Relaxed point defects in ZnGeN2 (Pna21)

Each is one defect in a periodic cell, named by the atoms that it adds and removes. Nearby atoms may have rearranged, and its site needn't be the most stable one. Unless it was free, the lattice is the bulk crystal's, which may come from another functional.

One interstitial C atom (CGe16N32Zn16, charge +4), loosely relaxed in r2SCAN:
65
Lattice="-5.4466 -6.4249 5.1876 5.4466 -6.4249 5.1876 -5.4466 6.4249 5.1876" pbc="T T T"
Zn -0.466 -0.793 2.205
N -0.38 -3.968 4.423
N -3.151 0.792 4.4
N -3.305 -2.379 4.553
Ge 0.545 -2.543 5.049
Ge -2.546 -0.792 4.965
Zn 0.428 -5.674 5.15
Zn 3.226 -4.07 5.169
Zn -2.275 -4.029 5.177
Ge -5.078 -2.417 5.17
N -0.63 -0.992 5.171
Zn -5.05 0.796 5.163
Zn -2.257 2.417 5.175
Ge -5.001 3.952 5.21
Zn -4.915 -5.523 5.263
C -0.954 -1.409 6.451
N -0.06 -2.339 6.939
N -2.175 -0.956 6.925
N -2.361 -7.165 7.05
N -5.087 -2.506 7.033
N 3.03 -7.129 7.071
N -5.037 3.89 7.083
N 0.494 -5.424 7.154
N -2.266 -4.151 7.199
N 3.239 -4.081 7.18
N -4.849 0.829 7.177
N -2.153 2.262 7.18
N -4.944 -5.54 7.261
Zn -3.126 -8.862 7.736
Zn 2.255 -8.881 7.71
Zn -0.455 -7.191 7.749
Ge 2.254 -5.562 7.717
Ge -5.83 2.354 7.743
Ge -3.166 -5.672 7.795
Ge -5.876 -4.016 7.788
Ge -0.544 -4.043 7.817
Zn -3.247 -2.512 7.8
Zn -5.887 -0.82 7.768
Ge -3.116 0.841 7.809
Zn -0.085 -0.448 8.259
N -0.37 -10.372 9.634
N -5.834 -3.94 9.646
N -0.4 -3.932 9.649
N -8.536 0.708 9.637
N -3.08 0.676 9.634
N -3.12 -5.746 9.652
N -3.177 -8.781 9.784
N -0.529 -7.315 9.778
N -8.706 -2.324 9.794
N -3.276 -2.348 9.794
N -5.992 -0.905 9.778
N -0.524 -0.914 10.009
Ge -2.286 -7.228 10.368
Zn -4.951 -5.547 10.397
Zn -2.305 -4.032 10.359
Ge -5.055 -2.406 10.361
Ge -2.36 -0.856 10.384
Ge -7.75 -0.803 10.378
N -2.366 -7.147 12.228
N -5.087 -2.457 12.223
N -4.852 -5.458 12.395
N -2.143 -4.111 12.369
Zn -2.957 -8.812 13.037
Ge -3.067 -5.591 12.964
Ge -5.839 -3.965 12.963

One interstitial C atom (CGe16N32Zn16, charge -2), loosely relaxed in r2SCAN:
65
Lattice="-5.4466 -6.4249 5.1876 5.4466 -6.4249 5.1876 -5.4466 6.4249 5.1876" pbc="T T T"
Zn 2.141 -2.576 2.623
Zn -0.409 -0.766 2.552
N -3.069 0.749 4.431
N -0.422 -3.939 4.452
N -3.222 -2.332 4.609
N -0.547 -0.879 4.59
Zn -5.012 -5.592 5.136
Zn 0.417 -5.633 5.151
Zn -2.302 -4.066 5.153
Zn 3.161 -3.984 5.161
Ge -4.99 -2.393 5.226
Ge 0.354 -2.41 5.195
Ge -2.314 -0.789 5.156
Zn -4.949 0.893 5.224
Zn -2.297 2.47 5.153
Ge -5.019 4.043 5.162
C -2.75 -7.118 7.014
N -2.391 -0.7 7.021
N -5.186 3.9 7.021
N 3.083 -7.105 7.05
N -5.077 -2.469 7.089
N 0.28 -2.472 7.055
N 0.543 -5.478 7.178
N -5.08 -5.418 7.161
N -2.234 -4.008 7.181
N 3.194 -4.033 7.184
N -4.93 0.914 7.241
N -2.214 2.285 7.164
Ge -3.293 -5.489 7.705
Zn -6.011 -0.772 7.669
Zn 2.33 -8.849 7.77
Ge 2.315 -5.558 7.756
Ge -0.471 -4.003 7.773
Ge -5.95 -3.935 7.784
Zn -3.187 -2.361 7.783
Zn -0.498 -0.768 7.758
Ge -3.158 0.805 7.774
Ge -5.93 2.39 7.772
Zn -0.048 -7.226 7.918
N -1.863 -7.622 8.019
N -8.589 0.709 9.54
N -0.386 -10.295 9.626
N -3.17 -5.615 9.581
N -5.848 -3.89 9.647
N -0.388 -3.908 9.636
N -3.097 0.726 9.641
N -8.726 -2.317 9.683
N -6 -0.884 9.748
N -3.359 -8.82 9.843
N -3.249 -2.287 9.792
N -0.544 -0.873 9.788
Ge -2.255 -7.248 9.925
N -0.333 -7.243 9.983
Zn -2.291 -4.008 10.345
Ge -5.034 -2.37 10.342
Zn -5.014 -5.602 10.352
Ge -7.804 -0.785 10.367
Ge -2.307 -0.787 10.373
N -2.399 -7.117 12.025
N -4.961 -2.536 12.189
N -4.994 -5.507 12.374
N -2.232 -4.122 12.36
Zn -3.229 -8.739 12.839
Ge -3.187 -5.66 12.852
Ge -5.896 -3.949 12.941

One interstitial C atom (CGe16N32Zn16, charge +3, atomic moments summing to 0.7 μB), loosely relaxed in r2SCAN:
65
Lattice="-5.4466 -6.4249 5.1876 5.4466 -6.4249 5.1876 -5.4466 6.4249 5.1876" pbc="T T T"
Zn -0.461 -0.804 2.208
N -0.382 -3.96 4.416
N -3.141 0.749 4.4
N -3.312 -2.402 4.531
Ge -2.514 -0.837 4.993
Zn 0.442 -5.662 5.142
Ge 0.481 -2.51 5.098
Zn 3.186 -4.066 5.157
Zn -2.27 -4.033 5.178
Ge -5.081 -2.422 5.165
N -0.609 -0.915 5.25
Zn -5.04 0.784 5.157
Zn -2.263 2.395 5.174
Ge -4.998 3.948 5.199
Zn -4.926 -5.519 5.258
C -0.899 -1.245 6.626
N -2.287 -0.944 6.929
N -2.376 -7.175 7.047
N -5.107 -2.515 7.027
N -0.023 -2.382 6.977
N 3.04 -7.135 7.055
N -5.022 3.891 7.071
N 0.489 -5.45 7.155
N -2.275 -4.162 7.197
N 3.208 -4.081 7.181
N -4.833 0.82 7.172
N -2.149 2.247 7.183
N -4.96 -5.538 7.26
Zn 2.262 -8.885 7.696
Zn -0.467 -7.188 7.748
Ge 2.25 -5.581 7.723
Ge -5.79 2.348 7.741
Zn -3.12 -8.888 7.752
Ge -3.178 -5.676 7.792
Ge -5.906 -4.013 7.785
Ge -0.54 -4.04 7.798
Zn -3.262 -2.521 7.788
Zn -5.892 -0.821 7.761
Ge -3.068 0.749 7.763
Zn 0.011 -0.429 8.241
N -0.395 -10.368 9.636
N -3.12 -5.743 9.647
N -5.837 -3.931 9.64
N -0.393 -3.944 9.64
N -8.535 0.701 9.637
N -3.078 0.667 9.614
N -3.226 -8.774 9.799
N -0.543 -7.323 9.776
N -3.269 -2.354 9.79
N -8.701 -2.336 9.785
N -5.989 -0.899 9.776
N -0.505 -0.907 9.99
Zn -2.293 -4.039 10.35
Ge -2.304 -7.235 10.367
Zn -4.964 -5.553 10.395
Ge -5.052 -2.403 10.356
Ge -2.345 -0.852 10.365
Ge -7.749 -0.815 10.373
N -2.369 -7.144 12.23
N -5.088 -2.441 12.218
N -4.791 -5.385 12.395
N -2.101 -4.099 12.359
Zn -3.069 -8.808 13
Ge -3.03 -5.565 12.962
Ge -5.839 -3.952 12.96

One interstitial C atom (CGe40N80Zn40, charge +2), loosely relaxed in r2SCAN:
161
Lattice="0 12.8498 0 5.4466 6.4249 -10.3753 -10.8932 6.4249 -5.1876" pbc="T T T"
Ge -5.424 16.811 -15.522
N -2.359 12.137 -13.695
N -5.1 16.773 -13.718
N -5.083 23.199 -13.694
N -2.316 18.613 -13.626
N -4.929 13.743 -13.542
N -2.195 15.163 -13.511
N -4.921 20.162 -13.532
N -2.202 21.609 -13.538
Zn -3.189 10.449 -12.965
Zn -5.912 12.042 -12.98
Zn -0.456 12.055 -12.965
Ge -3.163 13.639 -12.952
Ge -5.885 15.236 -12.952
Zn -3.176 16.875 -12.999
Zn -5.921 18.493 -12.96
Ge -5.877 21.681 -12.973
Ge -0.424 21.696 -12.963
Ge -0.401 15.27 -12.943
Zn -0.393 18.485 -12.901
Ge -3.161 20.131 -12.92
N -0.378 8.921 -11.1
N -3.098 13.571 -11.097
N 2.314 13.596 -11.11
N -5.816 15.349 -11.099
N -0.379 15.358 -11.089
N -3.1 20.005 -11.072
N 2.32 19.962 -11.106
N -5.806 21.774 -11.106
N -5.961 11.966 -10.952
N -3.259 16.966 -10.978
N -3.248 10.534 -10.944
N 2.172 10.536 -10.947
N -0.537 11.962 -10.944
N 2.196 16.948 -10.942
N -5.979 18.386 -10.947
N -0.528 18.38 -10.916
Zn -2.27 8.848 -10.361
Zn 3.053 8.8 -10.366
Ge -5.021 10.449 -10.384
Ge 0.395 10.446 -10.371
Ge -2.309 12.049 -10.373
Ge -7.735 12.061 -10.404
Ge 3.054 12.081 -10.373
Zn -4.992 13.659 -10.373
Zn 0.423 13.657 -10.371
Zn -7.717 15.269 -10.379
Zn -2.284 15.275 -10.383
Zn 3.177 15.264 -10.378
Ge -5.03 16.877 -10.381
Ge 0.426 16.869 -10.359
Ge -7.756 18.463 -10.379
Ge -2.311 18.469 -10.374
Ge 3.137 18.459 -10.374
Zn -5.004 20.073 -10.371
Zn 0.433 20.076 -10.364
Zn -7.7 21.665 -10.421
N 3.083 5.713 -8.505
N -5.074 10.362 -8.512
N 0.358 10.355 -8.506
N -7.78 12.131 -8.516
N -2.355 12.137 -8.51
N 3.078 12.14 -8.51
N -5.083 16.787 -8.515
N 0.37 16.782 -8.496
N -7.81 18.552 -8.509
N -2.366 18.558 -8.512
N -7.631 8.72 -8.363
N 0.517 13.743 -8.352
N -4.912 13.759 -8.353
N -2.204 15.184 -8.365
N 0.517 7.323 -8.347
N -2.201 8.749 -8.343
N 3.238 8.749 -8.349
N -7.641 15.161 -8.346
N 3.241 15.171 -8.348
N -4.925 20.163 -8.347
Zn -8.644 10.394 -8.168
Ge -3.143 7.233 -7.789
Ge 2.289 7.232 -7.781
Ge -5.849 8.835 -7.81
Ge -0.425 8.835 -7.774
Zn -3.164 10.444 -7.788
Zn 2.253 10.444 -7.78
Zn -5.869 12.067 -7.818
Zn -0.458 12.051 -7.786
Ge -8.576 13.649 -7.79
Ge -3.131 13.665 -7.797
Ge 2.289 13.661 -7.778
Ge -5.861 15.264 -7.786
Ge -0.429 15.257 -7.796
Zn -8.631 16.854 -7.796
Zn -3.182 16.868 -7.789
Zn 2.269 16.865 -7.78
Zn -5.91 18.473 -7.79
Zn -0.465 18.482 -7.802
Ge -8.596 20.068 -7.791
N -9.135 10.399 -6.106
N -8.544 7.118 -5.913
N -3.085 7.147 -5.92
N 2.357 7.149 -5.913
N -5.752 8.948 -5.935
N -0.356 8.917 -5.909
N -8.517 13.549 -5.901
N -3.032 13.577 -5.933
N 2.352 13.561 -5.914
N -0.369 15.341 -5.93
N -5.816 15.359 -5.913
N -0.535 5.551 -5.772
N -3.209 10.53 -5.757
N 2.2 10.525 -5.756
N -5.803 12.04 -5.773
N -0.504 11.957 -5.755
N -8.713 16.942 -5.767
N -3.254 16.962 -5.762
N -5.981 18.391 -5.756
N 2.197 4.107 -5.734
C -8.142 10.478 -5.449
Ge 0.388 4.027 -5.24
Ge -2.308 5.623 -5.195
Zn -10.449 7.2 -5.187
Zn -4.951 7.199 -5.194
Zn 0.459 7.228 -5.189
Zn -2.247 8.831 -5.194
Ge 0.426 10.439 -5.187
Ge -4.959 10.462 -5.171
Ge -2.273 12.051 -5.191
Zn -10.43 13.631 -5.174
Zn 0.456 13.651 -5.201
Zn -4.861 13.756 -5.18
Zn -7.715 15.308 -5.186
Zn -2.26 15.28 -5.208
Ge -10.49 16.853 -5.186
Ge -5.026 16.881 -5.186
Ge -7.76 18.43 -5.185
Zn -7.458 8.512 -5.08
Ge -7.438 12.353 -5.042
N 0.307 3.923 -3.364
N -5.087 3.939 -3.32
N -2.373 5.716 -3.326
N 0.366 10.343 -3.317
N -5.08 10.371 -3.313
N -2.355 12.137 -3.324
N -4.932 7.331 -3.171
N -2.194 8.745 -3.166
N 0.521 13.74 -3.161
N -4.925 13.755 -3.162
N -2.226 15.171 -3.181
N 0.538 7.302 -3.145
Ge -0.459 2.387 -2.631
Zn -3.188 4.02 -2.603
Zn -0.479 5.628 -2.628
Ge -3.152 7.243 -2.603
Ge -0.419 8.823 -2.589
Zn -3.159 10.44 -2.592
Zn -0.457 12.036 -2.599
Ge -3.148 13.651 -2.594
N -0.491 2.408 -0.744
N -0.362 8.893 -0.719
N -0.603 5.554 -0.586
N -0.532 11.944 -0.571

One interstitial C atom (CGe40N80Zn40), loosely relaxed in r2SCAN:
161
Lattice="0 12.8498 0 5.4466 6.4249 -10.3753 -10.8932 6.4249 -5.1876" pbc="T T T"
C -2.445 12.343 -13.712
N -5.105 16.802 -13.706
N -2.348 18.533 -13.713
N -5.081 23.198 -13.693
N -5.003 13.812 -13.553
N -2.194 15.307 -13.558
N -2.173 21.49 -13.573
N -4.928 20.169 -13.546
Zn -5.894 12.066 -12.97
Ge -5.94 15.308 -12.973
Ge -0.421 15.282 -12.971
Zn -3.215 16.919 -12.961
Zn -5.923 18.489 -12.977
Zn -0.445 18.469 -12.99
Ge -3.147 20.022 -12.978
Ge -5.899 21.672 -12.968
Ge -0.411 21.676 -12.977
Ge -3.247 13.898 -12.944
N -2.06 11.562 -12.785
Zn -0.099 11.997 -12.832
Zn -3.301 22.916 -12.822
N -0.37 8.93 -11.107
N -3.13 13.638 -11.104
N 2.374 13.58 -11.113
N -5.841 15.361 -11.108
N -0.363 15.357 -11.105
N -3.1 19.974 -11.108
N 2.362 19.99 -11.116
N -5.851 21.76 -11.101
N 2.202 16.963 -10.951
N -0.529 18.387 -10.956
N -3.312 10.431 -10.854
N 2.221 10.522 -10.948
N -5.98 11.953 -10.946
N -3.258 16.956 -10.942
N -5.98 18.387 -10.95
N -0.404 11.987 -10.846
Ge -2.292 12.02 -10.617
Zn 3.185 8.831 -10.39
Ge -7.758 12.047 -10.387
Ge 3.146 12.05 -10.383
Zn -5.014 13.655 -10.381
Zn -7.732 15.266 -10.379
Zn -2.26 15.275 -10.362
Zn 3.185 15.274 -10.389
Ge -5.036 16.871 -10.38
Ge 0.423 16.88 -10.382
Ge -7.757 18.472 -10.382
Ge -2.305 18.463 -10.375
Ge 3.151 18.473 -10.383
Zn -5.002 20.079 -10.383
Zn 0.459 20.077 -10.393
Zn -7.743 21.689 -10.384
Zn -2.256 8.797 -10.347
Ge -5.077 10.427 -10.336
Ge 0.45 10.426 -10.343
Zn 0.487 13.694 -10.343
N -2.373 12.135 -8.651
N 3.096 5.72 -8.515
N 0.359 10.336 -8.487
N -5.121 10.356 -8.476
N -7.815 12.137 -8.52
N 3.075 12.143 -8.515
N -5.082 16.775 -8.515
N 0.366 16.787 -8.514
N -7.804 18.561 -8.513
N -2.364 18.56 -8.509
N 0.513 7.308 -8.361
N -7.657 8.751 -8.36
N 3.193 8.77 -8.362
N -4.935 13.739 -8.363
N -7.646 15.166 -8.355
N -2.201 15.176 -8.352
N 3.23 15.176 -8.361
N -4.929 20.172 -8.355
N -2.203 8.737 -8.334
N 0.517 13.756 -8.333
Zn -0.512 12.051 -7.853
Ge -3.135 13.624 -7.852
Ge -3.154 7.231 -7.779
Ge 2.287 7.235 -7.792
Ge -5.885 8.825 -7.772
Ge -0.429 8.819 -7.773
Zn -8.634 10.444 -7.797
Zn -3.176 10.471 -7.849
Zn 2.241 10.459 -7.781
Zn -5.919 12.061 -7.783
Ge -8.595 13.655 -7.789
Ge 2.288 13.661 -7.782
Ge -5.865 15.25 -7.79
Ge -0.429 15.268 -7.784
Zn -8.627 16.856 -7.813
Zn -3.178 16.859 -7.795
Zn 2.264 16.877 -7.792
Zn -5.896 18.474 -7.81
Zn -0.465 18.474 -7.793
Ge -8.603 20.088 -7.81
N -3.088 13.552 -5.964
N -8.542 7.149 -5.947
N -3.098 7.138 -5.911
N 2.351 7.145 -5.924
N -5.82 8.91 -5.905
N -0.368 8.915 -5.909
N -8.541 13.558 -5.923
N 2.345 13.566 -5.917
N -5.808 15.341 -5.922
N -0.368 15.352 -5.919
N 2.188 4.111 -5.766
N -0.528 5.539 -5.763
N -8.708 10.531 -5.775
N -3.249 10.526 -5.796
N 2.194 10.534 -5.758
N -5.975 11.953 -5.758
N -0.534 11.953 -5.799
N -8.693 16.928 -5.783
N -3.234 16.951 -5.772
N -5.949 18.371 -5.783
Ge -7.743 18.459 -5.27
Ge 0.414 4.024 -5.197
Ge -2.304 5.618 -5.195
Zn -10.438 7.232 -5.204
Zn -4.996 7.215 -5.193
Zn 0.454 7.226 -5.195
Zn -7.724 8.847 -5.21
Zn -2.274 8.842 -5.211
Ge -10.481 10.449 -5.202
Ge -5.019 10.44 -5.206
Ge 0.412 10.451 -5.207
Ge -7.753 12.034 -5.203
Ge -2.307 12.039 -5.221
Zn -4.977 13.644 -5.213
Zn 0.437 13.642 -5.218
Zn -10.437 13.651 -5.203
Zn -7.707 15.247 -5.206
Zn -2.272 15.243 -5.223
Ge -10.464 16.865 -5.195
Ge -5.006 16.857 -5.207
N -5.007 3.881 -3.345
N 0.36 3.934 -3.33
N -2.358 5.718 -3.324
N -5.053 10.354 -3.334
N 0.366 10.363 -3.336
N -2.349 12.134 -3.346
N -4.917 7.328 -3.161
N 0.522 7.324 -3.169
N -2.19 8.763 -3.179
N -4.913 13.735 -3.175
N 0.517 13.74 -3.188
N -2.187 15.155 -3.189
Ge -0.418 2.404 -2.613
Zn -3.121 3.988 -2.601
Zn -0.452 5.632 -2.605
Ge -3.121 7.258 -2.604
Ge -0.415 8.843 -2.606
Zn -3.167 10.451 -2.608
Zn -0.457 12.052 -2.609
Ge -3.138 13.65 -2.613
N -0.366 2.497 -0.744
N -0.365 8.925 -0.734
N -0.526 5.54 -0.579
N -0.515 11.955 -0.572

One interstitial C atom (CGe40N80Zn40, charge -1, atomic moments summing to 0.6 μB), loosely relaxed in r2SCAN:
161
Lattice="0 12.8498 0 5.4466 6.4249 -10.3753 -10.8932 6.4249 -5.1876" pbc="T T T"
C -2.519 12.329 -13.739
N -5.114 16.816 -13.706
N -2.354 18.536 -13.711
N -5.085 23.197 -13.693
N -5.035 13.841 -13.558
N -2.212 15.313 -13.555
N -2.174 21.493 -13.58
N -4.928 20.172 -13.545
Zn -5.871 12.077 -12.983
Ge -3.259 13.861 -12.983
Ge -5.951 15.323 -12.97
Ge -0.439 15.268 -12.978
Zn -3.219 16.917 -12.96
Zn -5.923 18.5 -12.975
Zn -0.45 18.465 -12.993
Ge -3.144 20.034 -12.98
Ge -5.893 21.679 -12.966
Ge -0.415 21.686 -12.981
N -1.99 11.563 -12.758
Zn -0.105 11.985 -12.829
Zn -3.274 22.98 -12.845
N -0.365 8.932 -11.108
N -3.141 13.64 -11.129
N 2.387 13.584 -11.112
N -5.851 15.369 -11.104
N -0.366 15.357 -11.109
N -3.101 19.975 -11.11
N 2.362 19.988 -11.117
N -5.86 21.76 -11.098
N -5.982 11.95 -10.952
N 2.199 16.961 -10.954
N -0.532 18.388 -10.956
N 2.234 10.516 -10.943
N -3.262 16.958 -10.939
N -5.983 18.391 -10.948
N -3.32 10.413 -10.841
N -0.36 11.996 -10.801
Ge -2.271 12.006 -10.725
Zn -2.256 8.801 -10.351
Zn 3.189 8.826 -10.386
Ge -7.756 12.046 -10.392
Ge 3.147 12.05 -10.382
Zn -5.006 13.653 -10.391
Zn -7.737 15.264 -10.378
Zn -2.269 15.261 -10.375
Zn 3.194 15.278 -10.388
Ge -5.04 16.873 -10.378
Ge 0.418 16.878 -10.388
Ge -7.759 18.474 -10.38
Ge -2.31 18.464 -10.376
Ge 3.152 18.47 -10.385
Zn -5.001 20.084 -10.382
Zn 0.457 20.078 -10.397
Zn -7.746 21.689 -10.385
Ge -5.072 10.426 -10.335
Ge 0.459 10.427 -10.336
Zn 0.498 13.707 -10.34
N -2.369 12.133 -8.681
N 3.097 5.72 -8.518
N 0.361 10.321 -8.477
N -5.13 10.353 -8.471
N -7.817 12.134 -8.524
N 3.073 12.146 -8.512
N -5.085 16.775 -8.514
N 0.366 16.788 -8.518
N -7.805 18.56 -8.516
N -2.366 18.558 -8.509
N 0.512 7.301 -8.362
N -7.662 8.748 -8.363
N 3.18 8.778 -8.358
N -4.936 13.738 -8.369
N -7.647 15.162 -8.359
N -2.203 15.176 -8.358
N 3.233 15.178 -8.361
N -4.933 20.169 -8.353
N -2.204 8.729 -8.333
N 0.519 13.763 -8.327
Zn -3.174 10.48 -7.877
Zn -0.519 12.047 -7.881
Ge -3.131 13.611 -7.869
Ge -3.158 7.229 -7.777
Ge 2.287 7.234 -7.795
Ge -5.89 8.822 -7.77
Ge -0.432 8.81 -7.772
Zn -8.634 10.441 -7.797
Zn 2.235 10.464 -7.777
Zn -5.919 12.061 -7.784
Ge -8.594 13.654 -7.788
Ge 2.288 13.667 -7.781
Ge -5.865 15.247 -7.792
Ge -0.432 15.27 -7.786
Zn -8.627 16.857 -7.811
Zn -3.181 16.856 -7.799
Zn 2.266 16.878 -7.795
Zn -5.903 18.469 -7.794
Zn -0.467 18.472 -7.794
Ge -8.605 20.083 -7.806
N -8.55 7.152 -5.955
N -3.09 13.55 -5.973
N -3.105 7.136 -5.909
N 2.347 7.144 -5.926
N -5.824 8.906 -5.904
N -0.371 8.912 -5.906
N -8.54 13.557 -5.924
N 2.341 13.565 -5.917
N -5.806 15.335 -5.926
N -0.374 15.354 -5.92
N 2.184 4.111 -5.768
N -0.531 5.541 -5.763
N -8.708 10.53 -5.776
N -3.254 10.523 -5.803
N 2.19 10.534 -5.755
N -5.978 11.951 -5.757
N -0.539 11.95 -5.806
N -8.686 16.931 -5.8
N -3.232 16.95 -5.778
N -5.959 18.362 -5.782
Ge 0.41 4.024 -5.199
Ge -2.309 5.616 -5.195
Zn -10.436 7.229 -5.198
Zn -5.015 7.201 -5.183
Zn 0.453 7.225 -5.194
Zn -7.728 8.833 -5.2
Zn -2.281 8.841 -5.212
Ge -5.022 10.435 -5.207
Ge -10.48 10.451 -5.201
Ge 0.407 10.452 -5.209
Ge -7.756 12.034 -5.2
Ge -2.312 12.037 -5.228
Zn -4.977 13.643 -5.212
Zn 0.43 13.64 -5.222
Zn -10.436 13.656 -5.202
Zn -2.28 15.241 -5.225
Zn -7.71 15.257 -5.211
Ge -10.446 16.873 -5.192
Ge -5.009 16.857 -5.208
Ge -7.756 18.475 -5.219
N -4.974 3.86 -3.355
N -2.354 12.13 -3.35
N 0.358 3.933 -3.331
N -2.354 5.719 -3.325
N -5.061 10.346 -3.335
N 0.364 10.364 -3.339
N -4.914 7.326 -3.158
N 0.522 7.325 -3.168
N -2.188 8.763 -3.18
N -4.918 13.73 -3.172
N 0.515 13.737 -3.194
N -2.184 15.149 -3.19
Ge -0.417 2.4 -2.612
Zn -3.117 3.987 -2.597
Zn -0.453 5.633 -2.604
Ge -3.126 7.258 -2.602
Ge -0.415 8.845 -2.603
Zn -3.175 10.446 -2.611
Zn -0.461 12.05 -2.61
Ge -3.142 13.647 -2.615
N -0.366 2.5 -0.745
N -0.359 8.931 -0.734
N -0.524 5.543 -0.579
N -0.517 11.954 -0.577

One interstitial C atom (CGe40N80Zn40, charge +1, atomic moments summing to 0.8 μB), loosely relaxed in r2SCAN:
161
Lattice="0 12.8498 0 5.4466 6.4249 -10.3753 -10.8932 6.4249 -5.1876" pbc="T T T"
C -2.462 12.326 -13.867
N -5.097 16.786 -13.704
N -2.35 18.521 -13.706
N -5.074 23.195 -13.696
N -2.194 15.234 -13.552
N -2.18 21.498 -13.555
N -4.982 13.782 -13.547
N -4.925 20.161 -13.544
N -1.975 11.469 -13.135
Zn -5.908 12.047 -12.966
Ge -5.928 15.294 -12.973
Ge -0.414 15.265 -12.96
Zn -3.21 16.893 -12.966
Zn -5.918 18.478 -12.977
Zn -0.448 18.463 -12.979
Ge -3.148 20.013 -12.971
Ge -5.892 21.666 -12.972
Ge -0.408 21.664 -12.967
Ge -3.25 13.856 -12.914
Zn -0.056 12.004 -12.811
Zn -3.319 22.92 -12.803
N -0.373 8.924 -11.1
N -3.1 13.579 -11.088
N 2.361 13.572 -11.107
N -5.823 15.347 -11.108
N -0.367 15.346 -11.098
N -3.096 19.974 -11.103
N 2.357 19.988 -11.107
N -5.816 21.772 -11.106
N -3.27 10.495 -10.867
N 2.202 10.53 -10.944
N -5.974 11.958 -10.943
N -0.472 11.97 -10.859
N -3.25 16.946 -10.944
N 2.201 16.957 -10.947
N -5.972 18.381 -10.95
N -0.528 18.379 -10.949
Zn 3.178 8.832 -10.391
Ge -7.756 12.048 -10.382
Ge -2.293 12.034 -10.403
Ge 3.145 12.048 -10.378
Zn -5.013 13.651 -10.364
Zn -7.723 15.262 -10.382
Zn -2.26 15.271 -10.355
Zn 3.181 15.269 -10.387
Ge -5.029 16.866 -10.381
Ge 0.423 16.873 -10.377
Ge -7.75 18.468 -10.39
Ge -2.302 18.458 -10.37
Ge 3.147 18.47 -10.38
Zn -4.998 20.075 -10.383
Zn 0.457 20.068 -10.384
Zn -7.722 21.701 -10.4
Zn -2.256 8.799 -10.347
Ge -5.056 10.443 -10.339
Ge 0.437 10.419 -10.338
Zn 0.479 13.681 -10.341
N 3.095 5.714 -8.513
N 0.36 10.34 -8.484
N -5.096 10.358 -8.481
N -7.806 12.139 -8.515
N -2.364 12.136 -8.533
N 3.08 12.137 -8.511
N -5.078 16.772 -8.514
N 0.365 16.782 -8.511
N -7.801 18.569 -8.518
N -2.363 18.558 -8.506
N 0.515 7.309 -8.355
N -7.645 8.771 -8.38
N 3.208 8.758 -8.362
N -7.641 15.163 -8.357
N 3.236 15.173 -8.358
N -4.922 20.179 -8.358
N -2.201 8.74 -8.335
N -4.927 13.74 -8.347
N 0.52 13.75 -8.333
N -2.203 15.171 -8.344
Ge -8.608 20.115 -7.861
Ge -3.149 7.23 -7.778
Ge 2.289 7.229 -7.788
Ge -5.878 8.83 -7.778
Ge -0.426 8.818 -7.768
Zn -3.178 10.443 -7.794
Zn 2.252 10.449 -7.78
Zn -8.632 10.45 -7.795
Zn -0.468 12.05 -7.801
Zn -5.914 12.056 -7.776
Ge -8.592 13.655 -7.784
Ge -3.146 13.651 -7.79
Ge 2.295 13.658 -7.781
Ge -5.867 15.254 -7.783
Ge -0.426 15.266 -7.78
Zn -8.627 16.848 -7.842
Zn -3.178 16.861 -7.788
Zn 2.262 16.873 -7.791
Zn -5.88 18.481 -7.835
Zn -0.463 18.472 -7.79
N -8.562 7.183 -5.999
N -3.094 7.139 -5.911
N 2.355 7.145 -5.922
N -5.822 8.912 -5.909
N -0.368 8.915 -5.906
N -8.537 13.56 -5.917
N -3.094 13.56 -5.922
N 2.355 13.57 -5.915
N -5.811 15.343 -5.913
N -0.371 15.354 -5.917
N 2.193 4.113 -5.767
N -0.526 5.537 -5.76
N -8.706 10.529 -5.769
N -3.252 10.526 -5.764
N 2.196 10.529 -5.757
N -5.974 11.951 -5.753
N -0.533 11.952 -5.773
N -8.699 16.928 -5.8
N -3.241 16.955 -5.765
N -5.946 18.38 -5.793
Ge -7.757 18.481 -5.438
Ge 0.417 4.023 -5.195
Ge -2.3 5.619 -5.192
Zn -10.447 7.233 -5.211
Zn -4.987 7.226 -5.195
Zn 0.457 7.224 -5.193
Zn -7.723 8.85 -5.216
Zn -2.27 8.839 -5.201
Ge -10.481 10.445 -5.2
Ge -5.026 10.438 -5.192
Ge 0.415 10.446 -5.199
Ge -7.752 12.034 -5.199
Ge -2.306 12.039 -5.196
Zn -10.436 13.647 -5.201
Zn -4.989 13.64 -5.191
Zn 0.439 13.648 -5.222
Zn -7.708 15.248 -5.196
Zn -2.269 15.254 -5.203
Ge -10.471 16.866 -5.199
Ge -5.01 16.857 -5.199
N -5.005 3.879 -3.333
N 0.363 3.934 -3.327
N -2.353 5.714 -3.321
N -5.068 10.343 -3.323
N 0.366 10.361 -3.33
N -2.35 12.13 -3.327
N -4.907 7.32 -3.16
N 0.526 7.323 -3.165
N -2.187 8.762 -3.171
N -4.916 13.728 -3.161
N 0.508 13.746 -3.201
N -2.191 15.156 -3.176
Ge -0.42 2.408 -2.611
Zn -3.113 3.99 -2.595
Zn -0.446 5.63 -2.602
Ge -3.108 7.255 -2.599
Ge -0.411 8.84 -2.601
Zn -3.173 10.446 -2.602
Zn -0.452 12.054 -2.608
Ge -3.138 13.648 -2.601
N -0.372 2.497 -0.74
N -0.365 8.921 -0.729
N -0.528 5.536 -0.575
N -0.516 11.957 -0.569
